Relaxed point defects in TeSO4 (Cc)

Each is one defect in a periodic cell, named by the atoms that it adds and removes. Nearby atoms may have rearranged, and its site needn't be the most stable one. Unless it was free, the lattice is the bulk crystal's, which may come from another functional.

Y in place of one Te atom (O40S10Te9Y, charge -1), loosely relaxed in r2SCAN:
60
Lattice="-0.6797 -6.1572 7.5817 -0.6797 6.1572 7.5817 -10.0407 0 3.7437" pbc="T T T"
O -0.841 0.57 1.464
O -2.143 -0.645 3.272
Te -2.188 1.301 3.698
O -4.908 -1.536 4.396
S -6.509 -1.518 4.7
O -7.971 1.52 4.893
O -3.017 3.117 4.953
O -3.206 0.601 5.152
Te -3.357 -1.382 5.638
O -2.299 -4.466 6.207
O -6.029 1.665 6.274
S -7.647 1.623 6.365
O -4.236 -3.104 6.717
O -8.002 3.042 6.778
O -4.384 -0.592 7.031
O -1.538 -1.081 7.158
O -9.37 -1.431 7.332
Te -4.496 1.382 7.551
O -3.317 4.62 8.182
O -7.289 -1.708 8.42
S -1.066 -1.497 8.522
S -4.919 4.64 8.512
O -1.231 -2.979 8.61
S -8.898 -1.621 8.723
O -5.229 3.157 8.713
O -5.574 0.606 8.898
O -10.367 1.075 8.91
O -6.591 -4.935 9.113
O -9.218 -3.09 9.104
O -2.752 1.127 9.087
Te -1.738 4.896 9.368
Te -5.643 -1.399 9.48
Te -9.617 4.567 9.497
O -4.444 -4.601 10.089
O -8.372 1.555 10.119
S -9.936 1.405 10.311
S -6.036 -4.601 10.453
S -2.376 1.498 10.503
O -10.362 2.881 10.546
O -6.287 -3.107 10.705
O -2.698 2.93 10.711
O -3.774 -1.29 10.85
O -6.555 -0.572 10.924
O -7.683 4.939 10.906
O -10.556 5.386 10.862
Y -10.426 -4.694 11.061
Te -6.704 1.439 11.37
O -1.747 -1.66 12.028
O -9.457 -1.4 11.988
S -3.372 -1.594 12.273
O -5.003 1.255 12.63
O -7.477 3.167 12.559
O -7.753 0.687 12.772
Te -7.93 -1.277 13.218
O -10.734 1.554 14.022
S -4.467 1.599 14.059
O -6.105 -1.133 14.741
O -8.949 -0.56 14.66
Te -9.202 1.37 15.205
O -10.121 0.552 16.648

Y in place of one Te atom (O40S10Te9Y, charge +1), loosely relaxed in r2SCAN:
60
Lattice="-0.6797 -6.1572 7.5817 -0.6797 6.1572 7.5817 -10.0407 0 3.7437" pbc="T T T"
O -1.904 -0.514 3.024
Te -2.214 1.439 3.762
O -5.129 -1.492 4.42
O -9.99 -0.154 4.466
S -6.7 -1.508 4.834
O -2.933 3.084 4.972
O -3.242 0.575 5.061
Te -3.5 -1.42 5.622
O -2.282 -4.324 6.192
O -6.049 1.672 6.239
S -7.688 1.683 6.275
O -4.295 -3.084 6.711
O -7.983 3.069 6.827
O -4.454 -0.574 7.011
O -1.586 -1.287 7.147
O -9.362 -1.587 7.246
Te -4.594 1.412 7.544
O -3.266 4.383 8.229
O -7.317 -1.66 8.399
S -4.887 4.583 8.469
S -1.157 -1.594 8.556
O -1.246 -3.089 8.71
S -8.917 -1.602 8.67
O -5.312 3.128 8.714
O -5.651 0.622 8.897
O -6.511 -4.912 8.985
O -10.488 1.306 9.023
O -9.192 -3.043 9.166
O -2.742 1.158 9.193
Te -5.684 -1.361 9.467
Te -1.752 4.392 9.515
Te -9.519 4.606 9.533
O -4.438 -4.523 10.092
O -8.456 1.536 10.208
S -6.034 -4.58 10.379
S -10.017 1.533 10.431
O -6.351 -3.104 10.636
S -2.29 1.443 10.576
O -10.3 3.056 10.715
Y -10.288 -4.383 10.845
O -2.602 2.959 10.815
O -3.735 -1.292 10.898
O -6.589 -0.559 10.936
O -7.999 5.091 11.092
Te -6.765 1.427 11.406
O -1.708 -1.576 12.13
O -9.534 -1.415 12.059
S -3.348 -1.579 12.308
O -8.615 -4.39 12.38
O -4.985 1.276 12.627
O -7.654 3.167 12.558
O -7.77 0.663 12.826
Te -7.944 -1.324 13.213
S -4.446 1.626 14.039
O -10.717 1.505 14.108
O -1.52 -0.555 14.5
O -5.982 -1.206 14.67
O -8.869 -0.572 14.728
Te -9.047 1.329 15.207
O -9.964 0.563 16.699

Y in place of one Te atom (O40S10Te9Y, atomic moments summing to 0.7 μB), loosely relaxed in r2SCAN:
60
Lattice="-0.6797 -6.1572 7.5817 -0.6797 6.1572 7.5817 -10.0407 0 3.7437" pbc="T T T"
O -0.822 0.628 1.456
O -2.136 -0.618 3.258
Te -2.202 1.317 3.745
O -4.891 -1.568 4.372
S -6.489 -1.53 4.671
O -7.96 1.545 4.863
O -3.025 3.103 4.989
O -3.248 0.598 5.157
Te -3.361 -1.398 5.641
O -6.006 1.682 6.199
S -7.661 1.629 6.331
O -4.186 -3.126 6.703
O -7.996 3.028 6.781
O -4.452 -0.622 6.993
O -1.594 -1.03 7.204
O -9.424 -1.54 7.406
Te -4.553 1.363 7.465
O -3.262 4.619 8.156
O -7.293 -1.707 8.417
S -4.881 4.635 8.412
O -1.19 -2.97 8.572
S -1.108 -1.48 8.556
O -5.193 3.159 8.636
S -8.9 -1.644 8.779
O -5.664 0.623 8.822
O -6.556 -4.898 8.936
O -10.439 1.118 8.887
O -9.142 -3.112 9.236
O -2.869 0.967 9.227
Te -1.714 4.976 9.34
Te -5.663 -1.326 9.452
Te -9.639 4.518 9.555
O -4.521 -4.63 10.082
O -8.47 1.546 10.151
S -10.016 1.399 10.318
S -6.065 -4.594 10.399
S -2.28 1.495 10.464
O -10.454 2.873 10.587
O -6.359 -3.139 10.652
O -2.682 2.854 10.802
O -3.805 -1.254 10.934
O -6.581 -0.546 10.913
O -7.654 4.864 10.86
O -10.529 5.392 10.926
Y -10.402 -4.661 11.03
Te -6.721 1.468 11.379
O -1.775 -1.612 12.102
O -9.51 -1.255 12.067
S -3.406 -1.59 12.341
O -4.976 1.314 12.532
O -7.466 3.165 12.585
O -7.705 0.701 12.817
Te -7.916 -1.251 13.217
O -2.947 1.656 13.722
S -4.438 1.579 13.987
O -10.824 1.341 14.118
O -5.995 -1.178 14.602
O -8.775 -0.545 14.777
Te -8.98 1.341 15.396
O -9.993 0.523 16.748
